Relaxed surfaces of Nb6Mn6ZnGaSi4 (C2/m)

Miller indices refer to the conventional cell with roughly a = 16.4 Å, b = 5.0 Å, c = 7.0 Å, beta = 115.2°. A slab's termination, or an adsorbate's site, needn't be the most stable one. Unless it was free, the lattice is the bulk crystal's, which may come from another functional.

A (40-1) slab (6 Ga, 36 Mn, 36 Nb, 24 Si and 6 Zn atoms), relaxed in r2SCAN with the first 36 atoms held:
108
Lattice="4.8538 0 0 0 25.8136 0 0 0 25.5686" pbc="T T F"
Nb 0 3.943 11.513
Nb 0 12.569 11.472
Nb 2.427 16.85 11.513
Nb 2.427 25.476 11.472
Nb 2.427 8.217 11.553
Nb 0 21.124 11.553
Si 2.427 2.457 12.01
Si 0 6.82 12.017
Ga 2.427 11.092 12.013
Si 0 15.364 12.01
Si 2.427 19.727 12.017
Ga 0 23.999 12.013
Nb 0 1.06 12.474
Nb 2.427 5.334 12.513
Nb 2.427 13.967 12.474
Nb 0 18.241 12.513
Nb 0 9.616 12.555
Nb 2.427 22.522 12.555
Mn 1.213 3.201 14.011
Mn 3.641 3.201 14.011
Si 0 5.35 14.03
Mn 1.214 16.108 14.011
Mn 3.64 16.108 14.011
Si 2.427 18.257 14.03
Zn 2.427 1.024 14.054
Mn 1.213 7.478 14.054
Mn 3.64 7.478 14.054
Si 2.427 9.606 14.078
Mn 1.214 11.755 14.097
Mn 3.64 11.755 14.097
Zn 0 13.931 14.054
Mn 1.213 20.385 14.054
Mn 3.64 20.385 14.054
Si 0 22.513 14.078
Mn 1.213 24.662 14.097
Mn 3.641 24.662 14.097
Ga 2.427 5.395 7.637
Nb 0 6.891 7.634
Ga 0 18.302 7.637
Nb 2.427 19.798 7.634
Nb 2.427 2.499 7.692
Nb 2.427 11.171 7.66
Nb 0 15.406 7.692
Nb 0 24.078 7.66
Si 0 1.1 7.793
Si 0 9.708 7.774
Si 2.427 14.007 7.793
Si 2.427 22.615 7.774
Nb 0 3.921 8.534
Nb 2.427 8.284 8.503
Nb 0 12.588 8.498
Nb 2.427 16.827 8.534
Nb 0 21.191 8.503
Nb 2.427 25.495 8.498
Mn 1.193 10.435 9.927
Mn 3.661 10.435 9.927
Si 2.427 12.582 9.949
Mn 1.234 23.341 9.927
Mn 3.619 23.341 9.927
Si 0 25.489 9.949
Mn 1.194 1.804 9.981
Mn 3.66 1.804 9.981
Si 2.427 3.947 9.97
Mn 1.224 6.08 9.961
Mn 3.63 6.08 9.961
Zn 0 8.272 9.992
Mn 1.233 14.71 9.981
Mn 3.621 14.71 9.981
Si 0 16.854 9.97
Mn 1.203 18.987 9.961
Mn 3.65 18.987 9.961
Zn 2.427 21.179 9.992
Nb 0 0.985 15.596
Nb 2.427 5.33 15.564
Nb 0 9.605 15.553
Nb 2.427 13.892 15.596
Nb 0 18.237 15.564
Nb 2.427 22.512 15.553
Ga 0 3.868 16.08
Si 2.427 8.122 16.105
Si 0 12.508 16.065
Ga 2.427 16.775 16.08
Si 0 21.029 16.105
Si 2.427 25.415 16.065
Nb 2.427 2.379 16.645
Nb 0 6.744 16.611
Nb 2.427 11.01 16.575
Nb 0 15.286 16.645
Nb 2.427 19.651 16.611
Nb 0 23.916 16.575
Si 0 10.998 18.004
Si 2.427 23.905 18.004
Mn 1.2 0.221 18.148
Mn 3.654 0.221 18.148
Si 0 2.327 18.067
Mn 1.203 8.891 18.128
Mn 3.65 8.891 18.128
Mn 1.227 13.128 18.148
Mn 3.627 13.128 18.148
Si 2.427 15.234 18.067
Mn 1.223 21.798 18.128
Mn 3.63 21.798 18.128
Mn 1.223 4.517 18.209
Mn 3.631 4.517 18.209
Zn 2.427 6.696 18.206
Mn 1.204 17.424 18.209
Mn 3.65 17.424 18.209
Zn 0 19.603 18.206

A (100) slab (2 Ga, 12 Mn, 12 Nb, 8 Si and 2 Zn atoms), relaxed in r2SCAN with the first 12 atoms held:
36
Lattice="4.8538 0 0 0 6.9926 0 0 0 28.5453" pbc="T T F"
Nb 2.427 0.91 12.32
Nb 0 2.63 12.317
Mn 1.213 5.265 12.317
Mn 3.641 5.265 12.317
Ga 0 0.027 13.622
Zn 2.427 3.523 13.622
Mn 1.213 1.781 14.927
Mn 3.641 1.781 14.927
Nb 0 4.416 14.926
Nb 2.427 6.137 14.924
Si 2.427 3.553 16.118
Si 0 0.025 16.166
Mn 1.214 5.264 7.293
Mn 3.64 5.264 7.292
Nb 2.427 0.93 7.563
Nb 0 2.616 7.565
Si 0 0.073 8.534
Si 2.427 3.472 8.555
Nb 0 4.406 9.838
Nb 2.427 6.124 9.836
Mn 1.213 1.77 9.9
Mn 3.641 1.77 9.9
Si 0 0.017 11.068
Si 2.427 3.507 11.107
Nb 2.427 0.919 17.404
Nb 0 2.641 17.403
Mn 1.21 5.274 17.372
Mn 3.644 5.274 17.372
Si 2.427 3.512 18.606
Si 0 0.023 18.656
Nb 2.427 6.128 19.721
Nb 0 4.389 19.768
Mn 1.211 1.781 19.975
Mn 3.642 1.781 19.975
Ga 2.427 3.818 21.112
Zn 0 6.719 21.154

A (201) slab (6 Ga, 36 Mn, 36 Nb, 24 Si and 6 Zn atoms), relaxed in r2SCAN with the first 36 atoms held:
108
Lattice="4.8538 0 0 0 25.8426 0 0 0 25.5488" pbc="T T F"
Si 0 1.48 11.477
Mn 1.213 3.62 11.505
Mn 3.64 3.62 11.505
Si 2.427 5.761 11.532
Mn 1.213 7.895 11.467
Mn 3.641 7.895 11.467
Ga 0 10.081 11.505
Mn 1.213 12.267 11.542
Mn 3.641 12.267 11.542
Si 2.427 14.401 11.477
Mn 1.213 16.541 11.505
Mn 3.64 16.541 11.505
Si 0 18.682 11.532
Mn 1.214 20.816 11.467
Mn 3.64 20.816 11.467
Ga 2.427 23.002 11.505
Mn 1.214 25.188 11.542
Mn 3.64 25.188 11.542
Nb 2.427 1.475 13.044
Nb 0 5.754 13.004
Nb 0 14.397 13.044
Nb 2.427 18.675 13.004
Nb 2.427 10.123 13.077
Nb 0 23.044 13.077
Si 0 2.918 13.513
Zn 2.427 7.24 13.543
Si 2.427 15.839 13.513
Zn 0 20.161 13.543
Si 0 11.562 13.573
Si 2.427 24.484 13.573
Nb 0 0.084 14.043
Nb 2.427 4.358 14.009
Nb 2.427 13.005 14.043
Nb 0 17.279 14.009
Nb 0 8.726 14.082
Nb 2.427 21.648 14.082
Ga 2.427 2.839 7.265
Ga 0 15.76 7.265
Mn 1.223 0.658 7.395
Mn 3.631 0.658 7.395
Mn 1.207 5.035 7.448
Mn 3.647 5.035 7.448
Mn 1.228 9.278 7.415
Mn 3.625 9.278 7.415
Mn 1.204 13.579 7.395
Mn 3.65 13.579 7.395
Mn 1.22 17.957 7.448
Mn 3.634 17.957 7.448
Mn 1.199 22.2 7.415
Mn 3.655 22.2 7.415
Si 0 7.133 7.522
Si 2.427 11.397 7.547
Si 2.427 20.055 7.522
Si 0 24.318 7.547
Nb 0 2.897 8.94
Nb 0 11.423 8.916
Nb 2.427 15.819 8.94
Nb 2.427 24.345 8.916
Nb 2.427 7.147 8.986
Nb 0 20.068 8.986
Zn 0 0.005 9.484
Si 2.427 4.276 9.473
Si 0 8.611 9.473
Zn 2.427 12.926 9.484
Si 0 17.198 9.473
Si 2.427 21.532 9.473
Nb 2.427 1.484 10.004
Nb 0 5.749 10.01
Nb 2.427 10.034 9.974
Nb 0 14.405 10.004
Nb 2.427 18.67 10.01
Nb 0 22.956 9.974
Si 2.427 0.094 15.621
Mn 1.222 2.216 15.604
Mn 3.631 2.216 15.604
Ga 0 4.417 15.567
Mn 1.195 6.591 15.621
Mn 3.658 6.591 15.621
Si 2.427 8.727 15.562
Mn 1.232 10.862 15.57
Mn 3.622 10.862 15.57
Si 0 13.015 15.621
Mn 1.204 15.138 15.604
Mn 3.649 15.138 15.604
Ga 2.427 17.339 15.567
Mn 1.232 19.513 15.621
Mn 3.622 19.513 15.621
Si 0 21.648 15.562
Mn 1.195 23.783 15.57
Mn 3.659 23.783 15.57
Nb 0 0.043 17.013
Nb 2.427 4.435 17.041
Nb 0 8.741 17.046
Nb 2.427 12.964 17.013
Nb 0 17.357 17.041
Nb 2.427 21.662 17.046
Si 2.427 10.147 17.741
Si 0 23.068 17.741
Si 0 5.905 17.794
Si 2.427 18.826 17.794
Zn 2.427 1.521 17.886
Nb 0 3.053 17.92
Nb 2.427 7.336 17.89
Nb 0 11.551 17.868
Zn 0 14.442 17.886
Nb 2.427 15.974 17.92
Nb 0 20.257 17.89
Nb 2.427 24.472 17.868

A (20-1) slab (4 Ga, 24 Mn, 24 Nb, 16 Si and 4 Zn atoms), relaxed in r2SCAN with the first 24 atoms held:
72
Lattice="4.8538 0 0 0 16.6033 0 0 0 26.7242" pbc="T T F"
Nb 0 5.791 11.667
Nb 2.427 14.093 11.667
Mn 1.213 3.193 11.921
Mn 3.64 3.193 11.921
Ga 2.427 7.344 11.921
Mn 1.213 11.495 11.921
Mn 3.64 11.495 11.921
Ga 0 15.645 11.921
Nb 2.427 0.594 12.176
Nb 0 8.896 12.176
Si 2.427 5.034 12.988
Si 0 13.336 12.988
Nb 0 1.319 13.736
Nb 2.427 9.621 13.736
Si 2.427 2.764 14.019
Si 0 11.065 14.019
Mn 1.214 6.896 14.062
Mn 3.64 6.896 14.062
Mn 1.213 15.198 14.062
Mn 3.641 15.198 14.062
Nb 0 4.302 14.317
Nb 2.427 12.603 14.317
Zn 2.427 0.511 15.094
Zn 0 8.812 15.094
Mn 1.243 3.853 7.635
Mn 3.611 3.853 7.635
Nb 2.427 6.795 7.61
Mn 1.184 12.155 7.635
Mn 3.67 12.155 7.635
Nb 0 15.097 7.61
Si 2.427 0.016 7.657
Si 0 8.318 7.657
Nb 0 1.293 8.121
Nb 2.427 9.595 8.121
Zn 0 5.873 8.642
Zn 2.427 14.174 8.642
Nb 2.427 2.059 9.552
Nb 0 10.361 9.552
Si 0 3.6 9.821
Mn 1.194 7.752 9.805
Mn 3.659 7.752 9.805
Si 2.427 11.902 9.821
Mn 1.233 16.053 9.805
Mn 3.621 16.053 9.805
Nb 2.427 5.075 10.051
Nb 0 13.377 10.051
Si 0 1.336 10.868
Si 2.427 9.637 10.868
Nb 2.427 5.015 15.852
Nb 0 13.316 15.852
Mn 1.196 2.403 16.15
Mn 3.658 2.403 16.15
Si 0 6.575 16.162
Mn 1.231 10.705 16.15
Mn 3.623 10.705 16.15
Si 2.427 14.876 16.162
Nb 2.427 8.04 16.405
Nb 0 16.342 16.405
Si 0 4.265 17.207
Si 2.427 12.567 17.207
Nb 2.427 0.481 18.04
Nb 0 8.783 18.04
Nb 2.427 3.499 18.261
Mn 1.213 6.135 18.28
Mn 3.64 6.135 18.28
Nb 0 11.801 18.261
Mn 1.213 14.437 18.28
Mn 3.64 14.437 18.28
Ga 0 2.006 18.492
Ga 2.427 10.307 18.492
Si 2.427 8.013 19.147
Si 0 16.314 19.147

A (001) slab (4 Ga, 24 Mn, 24 Nb, 16 Si and 4 Zn atoms), relaxed in r2SCAN with the first 26 atoms held:
72
Lattice="4.8538 0 0 0 16.6183 0 0 0 26.6656" pbc="T T F"
Si 2.427 6.033 10.883
Si 0 14.343 10.883
Nb 2.427 1.559 11.65
Nb 0 9.869 11.65
Zn 0 0 11.91
Mn 1.213 4.155 11.91
Mn 3.64 4.155 11.91
Zn 2.427 8.309 11.91
Mn 1.213 12.464 11.91
Mn 3.64 12.464 11.91
Nb 0 6.75 12.169
Nb 2.427 15.059 12.169
Si 0 2.276 12.936
Si 2.427 10.585 12.936
Nb 2.427 6.026 13.73
Nb 0 14.335 13.73
Mn 1.214 0.448 14.04
Mn 3.64 0.448 14.04
Si 0 4.528 14.005
Mn 1.213 8.758 14.04
Mn 3.641 8.758 14.04
Si 2.427 12.837 14.005
Nb 2.427 3.041 14.303
Nb 0 11.35 14.303
Ga 0 6.834 15.08
Ga 2.427 15.143 15.08
Nb 0 0.569 7.613
Mn 1.185 3.507 7.621
Mn 3.669 3.507 7.621
Si 0 7.295 7.641
Nb 2.427 8.878 7.613
Mn 1.242 11.816 7.621
Mn 3.612 11.816 7.621
Si 2.427 15.604 7.641
Nb 2.427 6.058 8.108
Nb 0 14.367 8.108
Ga 2.427 1.468 8.631
Ga 0 9.777 8.631
Nb 0 5.287 9.54
Nb 2.427 13.596 9.54
Si 2.427 3.787 9.811
Mn 1.196 7.894 9.805
Mn 3.658 7.894 9.805
Si 0 12.097 9.811
Mn 1.231 16.204 9.805
Mn 3.623 16.204 9.805
Nb 0 2.278 10.035
Nb 2.427 10.587 10.035
Nb 0 2.329 15.841
Nb 2.427 10.639 15.841
Mn 1.229 4.922 16.138
Mn 3.625 4.922 16.138
Mn 1.198 13.231 16.138
Mn 3.656 13.231 16.138
Si 2.427 0.819 16.151
Si 0 9.128 16.151
Nb 2.427 7.617 16.367
Nb 0 15.926 16.367
Si 2.427 3.104 17.253
Si 0 11.413 17.253
Nb 0 6.862 17.983
Nb 2.427 15.171 17.983
Mn 1.208 1.192 18.278
Mn 3.646 1.192 18.278
Nb 0 3.821 18.297
Mn 1.219 9.502 18.278
Mn 3.634 9.502 18.278
Nb 2.427 12.13 18.297
Zn 2.427 5.352 18.408
Zn 0 13.662 18.408
Si 2.427 7.573 19.098
Si 0 15.882 19.098

A (010) slab (6 Ga, 36 Mn, 36 Nb, 24 Si and 6 Zn atoms, net moment 4.5 μB), relaxed in r2SCAN:
108
Lattice="6.9926 0 0 0.0179 15.0672 0 0 0 29.3428" pbc="T T F"
Mn 1.872 3.758 7.347
Mn 1.913 8.902 7.269
Mn 1.926 13.692 7.285
Ga 6.936 7.513 8.429
Zn 6.944 0.013 8.507
Si 0.017 2.485 8.704
Si 6.986 4.975 8.702
Nb 2.508 6.243 8.744
Nb 4.452 8.895 8.74
Si 6.997 10.094 8.722
Si 6.978 12.555 8.715
Nb 2.551 1.293 8.764
Nb 4.394 3.765 8.776
Nb 2.594 11.298 8.78
Nb 4.42 13.706 8.757
Mn 5.15 1.309 9.639
Mn 5.156 6.241 9.597
Mn 5.176 11.299 9.67
Mn 1.786 3.764 9.826
Mn 1.792 8.782 9.752
Mn 1.797 13.811 9.753
Nb 0.895 1.307 11.05
Si 3.479 5.04 11.047
Nb 0.89 6.229 11.032
Zn 3.522 7.532 11.042
Nb 6.105 8.828 11.025
Nb 6.095 13.773 11.027
Ga 3.506 0.001 11.064
Si 3.492 2.545 11.063
Nb 6.083 3.763 11.076
Si 3.523 10.03 11.051
Nb 0.91 11.306 11.069
Si 3.5 12.522 11.06
Mn 5.278 1.301 12.195
Mn 5.279 6.234 12.185
Mn 1.757 8.826 12.234
Mn 5.265 11.302 12.208
Mn 1.749 13.776 12.238
Mn 1.753 3.769 12.259
Si 6.997 10.076 13.45
Zn 6.988 0 13.464
Nb 2.617 1.301 13.481
Si 0.032 2.496 13.463
Nb 4.391 3.768 13.475
Si 0.014 4.99 13.461
Nb 2.619 6.232 13.474
Ga 6.999 7.535 13.456
Nb 4.397 8.84 13.464
Nb 2.618 11.3 13.478
Si 6.979 12.573 13.453
Nb 4.398 13.765 13.472
Mn 5.244 1.304 14.662
Mn 1.751 3.767 14.682
Mn 5.243 6.231 14.655
Mn 1.756 8.838 14.681
Mn 5.256 11.301 14.66
Mn 1.755 13.765 14.688
Ga 3.494 0.001 15.887
Nb 0.892 1.306 15.879
Si 3.492 2.543 15.893
Nb 6.105 3.767 15.865
Si 3.474 5.04 15.89
Nb 0.892 6.232 15.871
Zn 3.501 7.534 15.879
Nb 6.123 8.834 15.862
Si 3.537 10.03 15.88
Nb 0.904 11.302 15.868
Si 3.519 12.523 15.882
Nb 6.125 13.765 15.869
Mn 5.244 1.292 17.109
Mn 1.76 3.769 17.135
Mn 5.237 6.243 17.105
Mn 1.791 8.834 17.148
Mn 5.259 11.302 17.084
Mn 1.791 13.767 17.158
Nb 2.6 1.294 18.318
Si 0.018 2.497 18.292
Nb 4.397 3.772 18.274
Si 6.987 4.988 18.283
Nb 2.59 6.24 18.316
Ga 0.019 7.534 18.279
Nb 4.4 8.841 18.293
Si 6.997 10.079 18.28
Nb 2.596 11.297 18.267
Si 6.984 12.573 18.295
Nb 4.395 13.763 18.311
Zn 0.035 15.065 18.301
Mn 5.291 11.297 19.517
Mn 5.28 1.248 19.591
Mn 5.284 6.278 19.59
Mn 1.671 3.766 19.673
Mn 1.663 8.843 19.704
Mn 1.669 13.775 19.746
Nb 0.946 1.361 20.603
Si 3.492 2.56 20.621
Nb 6.081 3.764 20.563
Si 3.473 5.021 20.628
Nb 0.914 6.172 20.586
Nb 6.056 8.826 20.578
Si 3.522 10.018 20.638
Nb 0.907 11.298 20.567
Si 3.498 12.509 20.641
Nb 6.014 13.777 20.599
Zn 3.457 7.547 20.836
Ga 3.449 15.046 20.913
Mn 5.377 11.292 21.996
Mn 5.401 1.369 22.074
Mn 5.414 6.158 22.058

A (310) slab (6 Ga, 36 Mn, 36 Nb, 24 Si and 6 Zn atoms), relaxed in r2SCAN with the first 36 atoms held:
108
Lattice="6.9926 0 0 0.0179 20.9537 0 0 0 24.446" pbc="T T F"
Nb 2.618 1.38 10.914
Nb 6.117 4.837 10.88
Nb 2.631 8.397 10.946
Nb 6.123 11.856 10.914
Nb 2.63 15.314 10.88
Nb 6.137 18.874 10.946
Mn 5.258 0.536 11.787
Si 6.981 2.293 11.797
Mn 1.76 3.993 11.752
Ga 3.514 5.775 11.787
Mn 5.268 7.556 11.822
Si 0.048 9.256 11.776
Mn 1.77 11.013 11.787
Si 3.493 12.77 11.797
Mn 5.265 14.47 11.752
Ga 0.027 16.252 11.787
Mn 1.781 18.033 11.822
Si 3.553 19.733 11.776
Nb 4.397 3.152 12.627
Nb 0.91 13.629 12.627
Nb 0.911 6.713 12.693
Nb 4.41 10.17 12.659
Nb 4.416 17.189 12.693
Nb 0.923 20.647 12.659
Si 3.516 0.572 13.509
Mn 1.76 2.306 13.498
Zn 0.018 4.088 13.532
Mn 1.77 9.327 13.532
Si 0.029 11.049 13.509
Mn 5.265 12.783 13.498
Zn 3.523 14.565 13.532
Mn 5.276 19.803 13.532
Mn 5.268 5.87 13.566
Si 3.512 7.604 13.555
Mn 1.781 16.347 13.566
Si 0.025 18.081 13.555
Nb 2.522 4.709 7.736
Nb 5.997 8.212 7.736
Nb 6.027 15.185 7.736
Nb 2.509 18.689 7.736
Nb 5.993 1.359 7.754
Nb 2.506 11.836 7.754
Mn 1.665 7.468 8.099
Ga 3.425 9.179 8.067
Mn 5.171 17.945 8.099
Ga 6.93 19.656 8.067
Mn 1.72 0.526 8.157
Mn 5.208 3.981 8.152
Mn 5.225 11.003 8.157
Mn 1.72 14.457 8.152
Si 3.469 2.16 8.302
Si 6.939 5.636 8.32
Si 6.974 12.637 8.302
Si 3.452 16.113 8.32
Nb 0.892 3.028 9.224
Nb 4.388 6.505 9.175
Nb 0.887 10.091 9.217
Nb 4.397 13.505 9.224
Nb 0.901 16.982 9.175
Nb 4.392 20.568 9.217
Mn 1.812 5.682 9.931
Mn 5.317 16.159 9.931
Mn 5.282 2.21 10.004
Mn 5.284 9.212 9.957
Mn 1.795 12.686 10.004
Mn 1.797 19.689 9.957
Si 0.032 0.436 10.083
Si 3.562 3.911 10.075
Zn 0.061 7.424 10.104
Si 3.537 10.912 10.083
Si 0.074 14.387 10.075
Zn 3.566 17.901 10.104
Nb 6.135 8.492 14.341
Nb 2.648 18.969 14.341
Nb 6.121 1.467 14.373
Nb 2.625 5.01 14.394
Nb 2.634 11.943 14.373
Nb 6.13 15.487 14.394
Si 0.058 5.905 15.242
Si 3.564 16.381 15.242
Mn 1.835 0.588 15.34
Ga 3.554 2.414 15.297
Mn 1.827 7.631 15.344
Si 3.522 9.418 15.287
Mn 5.341 11.065 15.34
Ga 0.066 12.891 15.297
Mn 5.332 18.108 15.344
Si 0.034 19.895 15.287
Mn 5.358 4.151 15.443
Mn 1.871 14.628 15.443
Nb 1.006 3.323 16.046
Nb 4.448 6.783 16.037
Nb 0.96 10.199 16.02
Nb 4.512 13.8 16.046
Nb 0.96 17.26 16.037
Nb 4.465 20.676 16.02
Si 6.942 7.802 16.882
Si 3.455 18.278 16.882
Zn 6.933 0.806 17.022
Si 3.459 4.432 16.958
Zn 3.446 11.283 17.022
Si 6.964 14.909 16.958
Mn 1.686 5.977 17.203
Mn 5.218 9.411 17.212
Mn 5.191 16.454 17.203
Mn 1.731 19.888 17.212
Mn 5.201 2.522 17.328
Mn 1.714 12.998 17.328

A (11-1) slab (6 Ga, 36 Mn, 36 Nb, 24 Si and 6 Zn atoms), relaxed in r2SCAN with the first 36 atoms held:
108
Lattice="8.5121 0 0 0.0147 15.0672 0 0 0 25.2722" pbc="T T F"
Nb 5.124 1.308 11.382
Nb 0.864 3.773 11.378
Nb 5.122 6.236 11.377
Nb 0.875 8.842 11.382
Nb 5.127 11.307 11.378
Nb 0.873 13.769 11.377
Mn 7.982 1.312 11.888
Mn 3.724 3.774 11.886
Mn 7.979 6.235 11.884
Mn 3.733 8.846 11.888
Mn 7.988 11.307 11.886
Mn 3.73 13.769 11.884
Nb 2.327 1.311 12.394
Nb 6.585 3.774 12.394
Nb 2.325 6.239 12.39
Nb 6.59 8.845 12.394
Nb 2.336 11.307 12.394
Nb 6.589 13.772 12.39
Zn 0.209 0.008 13.88
Ga 4.465 0.008 13.88
Mn 6.597 1.313 13.883
Si 0.233 2.504 13.895
Si 4.463 2.552 13.877
Mn 2.341 3.775 13.88
Si 0.218 4.998 13.882
Si 4.448 5.045 13.864
Mn 6.596 6.237 13.876
Ga 0.216 7.542 13.88
Zn 4.472 7.542 13.88
Mn 2.349 8.847 13.883
Si 4.497 10.038 13.895
Si 0.215 10.086 13.877
Mn 6.604 11.308 13.88
Si 4.481 12.531 13.882
Si 0.199 12.579 13.864
Mn 2.347 13.77 13.876
Mn 2.317 1.266 7.646
Nb 7.909 1.317 7.607
Nb 3.623 3.76 7.61
Nb 7.924 6.225 7.6
Mn 2.323 6.261 7.632
Mn 6.58 8.8 7.646
Nb 3.66 8.85 7.607
Nb 7.887 11.294 7.61
Nb 3.675 13.758 7.6
Mn 6.587 13.795 7.632
Mn 6.564 3.773 7.693
Mn 2.315 11.307 7.693
Nb 5.113 1.293 8.487
Nb 0.853 3.768 8.49
Nb 5.103 6.25 8.49
Nb 0.864 8.827 8.487
Nb 5.117 11.302 8.49
Nb 0.854 13.784 8.49
Mn 0.829 1.31 9.818
Mn 5.098 3.772 9.849
Mn 0.829 6.234 9.807
Mn 5.093 8.844 9.818
Mn 0.849 11.305 9.849
Mn 5.093 13.767 9.807
Zn 2.955 0.038 9.901
Si 2.979 2.5 9.92
Si 7.204 2.551 9.906
Si 2.965 4.999 9.909
Si 7.191 5.039 9.895
Ga 2.955 7.513 9.906
Zn 7.219 7.571 9.901
Si 7.242 10.034 9.92
Si 2.955 10.084 9.906
Si 7.229 12.533 9.909
Si 2.942 12.573 9.895
Ga 7.218 15.046 9.906
Nb 2.354 1.3 15.335
Nb 6.616 3.768 15.304
Nb 2.353 6.251 15.332
Nb 6.617 8.834 15.335
Nb 2.367 11.302 15.304
Nb 6.616 13.785 15.332
Mn 0.927 3.788 15.842
Mn 5.191 11.322 15.842
Mn 5.175 1.272 15.897
Mn 5.179 6.281 15.892
Mn 0.926 8.806 15.897
Mn 0.93 13.815 15.892
Nb 8.116 1.33 16.414
Nb 3.805 3.779 16.43
Nb 8.074 6.226 16.399
Nb 3.867 8.864 16.414
Nb 8.068 11.312 16.43
Nb 3.825 13.759 16.399
Si 1.724 2.528 17.719
Si 6.049 2.543 17.743
Si 6.023 4.942 17.725
Si 1.715 5.081 17.726
Si 1.8 10.077 17.743
Si 5.987 10.061 17.719
Si 1.774 12.476 17.725
Si 5.979 12.614 17.726
Zn 1.768 7.496 17.834
Zn 6.031 15.03 17.834
Ga 1.756 0.052 17.884
Ga 6.019 7.585 17.884
Mn 3.852 1.38 18.029
Mn 8.116 3.775 18.011
Mn 8.116 8.914 18.029
Mn 3.867 11.308 18.011
Mn 3.882 6.159 18.054
Mn 8.145 13.693 18.054
